Relaxed crystal structures

CsYO2 (P63/mmc), relaxed in HSE06:
{"group": "P6_3/mmc", "cell": {"a": 3.527, "c": 13.636}, "sites": [["Y", "2a", 0, 0, 0], ["Cs", "2c", "1/3", "2/3", 0.25], ["O", "4f", "1/3", "2/3", 0.5821]]}

RbYO2 (P63/mmc), relaxed in HSE06:
{"group": "P6_3/mmc", "cell": {"a": 3.478, "c": 13.003}, "sites": [["Y", "2a", 0, 0, 0], ["Rb", "2c", "1/3", "2/3", 0.25], ["O", "4f", "1/3", "2/3", 0.5875]]}

TlYO2 (P63/mmc), relaxed in HSE06:
{"group": "P6_3/mmc", "cell": {"a": 3.471, "c": 12.919}, "sites": [["Y", "2a", 0, 0, 0], ["Tl", "2c", "1/3", "2/3", 0.25], ["O", "4f", "1/3", "2/3", 0.5861]]}

NaYO2 (P63/mmc), relaxed in HSE06:
{"group": "P6_3/mmc", "cell": {"a": 3.387, "c": 11.287}, "sites": [["Y", "2a", 0, 0, 0], ["Na", "2c", "1/3", "2/3", 0.25], ["O", "4f", "1/3", "2/3", 0.6035]]}

YAgO2 (P63/mmc), relaxed in HSE06:
{"group": "P6_3/mmc", "cell": {"a": 3.437, "c": 11.171}, "sites": [["Y", "2a", 0, 0, 0], ["Ag", "2c", "1/3", "2/3", 0.25], ["O", "4f", "1/3", "2/3", 0.599]]}

KYO2 (P63/mmc), relaxed in HSE06:
{"group": "P6_3/mmc", "cell": {"a": 3.449, "c": 12.45}, "sites": [["Y", "2a", 0, 0, 0], ["K", "2c", "1/3", "2/3", 0.25], ["O", "4f", "1/3", "2/3", 0.5923]]}
